Crystal record: Ra3SrS4 (Cmmm)

The starting structure is a guess, made by putting other elements into another crystal's structure, with its cell estimated from like compounds, by learned potentials and a fit to DFT's volumes.

How was it computed?
The geometry is from r2SCAN (our DFT code, 540 eV cutoff) under symmetry constraints. Single-point runs followed with the hybrid HSE06 (our DFT code). Values from PBEsol (our DFT code) follow a separate relaxation.

Computing times, on virtual CPUs of a shared AMD EPYC server
Method | k-points | One run
r2SCAN (our DFT code) | 4×4×6 | 60 s on 1 CPU
PBEsol (our DFT code) | 4×4×6 | 52 s on 1 CPU
TASK (VASP) | 4×4×6 | not given
mBJ (VASP) | 4×4×6 | not given
DD-RSH-CAM (VASP) | 2×2×3 | not given
HSE06 (our DFT code) | 2×2×3 | 48 s on 1 CPU
HSE06+BSE (VASP) | 4×4×6 | not given
One run is the wall time to compute the 8-atom cell from scratch, at fixed geometry with those k-points, plus any analysis of its bands, orbitals and charges, which differs between methods. One run of DD-RSH-CAM (VASP) leaves out the run for its permittivity. The time of a method with +BSE in its name includes its semilocal bands and screening, but not the run whose gap it borrows.

Spin-orbit coupling is left out of the properties listed below, though the crystal holds Ra. The formation energy's elemental references include the S8 molecule.

What does the calculation predict?
Property | r2SCAN | HSE06 | PBEsol
Band gap (eV) | 2.66 | 3.23 | 2.06
Formation energy (eV/atom) | −2.306 | n/a | −2.011
Volume per atom (Å³) | 34.13 | n/a | 32.73
Mean static permittivity | 13.7 | n/a | 15.4

In r2SCAN the gap is direct; the valence edge is mainly S p; the conduction edge is mainly Ra d. The hybrid DD-RSH-CAM in the program VASP disagrees on the band gap, giving 4.04 eV. Excitons were added by the Bethe-Salpeter equation (HSE06+BSE, in VASP), on r2SCAN bands moved rigidly to the gap of HSE06. The equation's k-mesh and limited bands can put its refractive index 5% off, or 10% near the absorption edge. HSE06's gap is often 1 to 3 eV too narrow in a wide-gap crystal, and about 1 eV in a thin film, which puts the excitons too low by as much, and an index up to 15% too high. In HSE06+BSE, the mean refractive index at 589 nm is 2.37.

What is known of its stability?
At 0 K, r2SCAN finds no imaginary vibration at the zone centre.

Where are the atoms?
The crystal is orthorhombic (Cmmm). Its primitive cell in JSON:
{"lattice_angstrom": [[4.5924, -6.4849, 0.0], [4.5924, 6.4849, 0.0], [0.0, 0.0, 4.5841]], "species": ["S", "S", "S", "S", "Sr", "Ra", "Ra", "Ra"], "fractional": [[0.2634, 0.2634, 0.5], [0.7366, 0.7366, 0.5], [0.7423, 0.2577, 0.0], [0.2577, 0.7423, 0.0], [0.5, 0.5, 0.0], [0.0, 0.0, 0.0], [0.0, 0.5, 0.5], [0.5, 0.0, 0.5]]}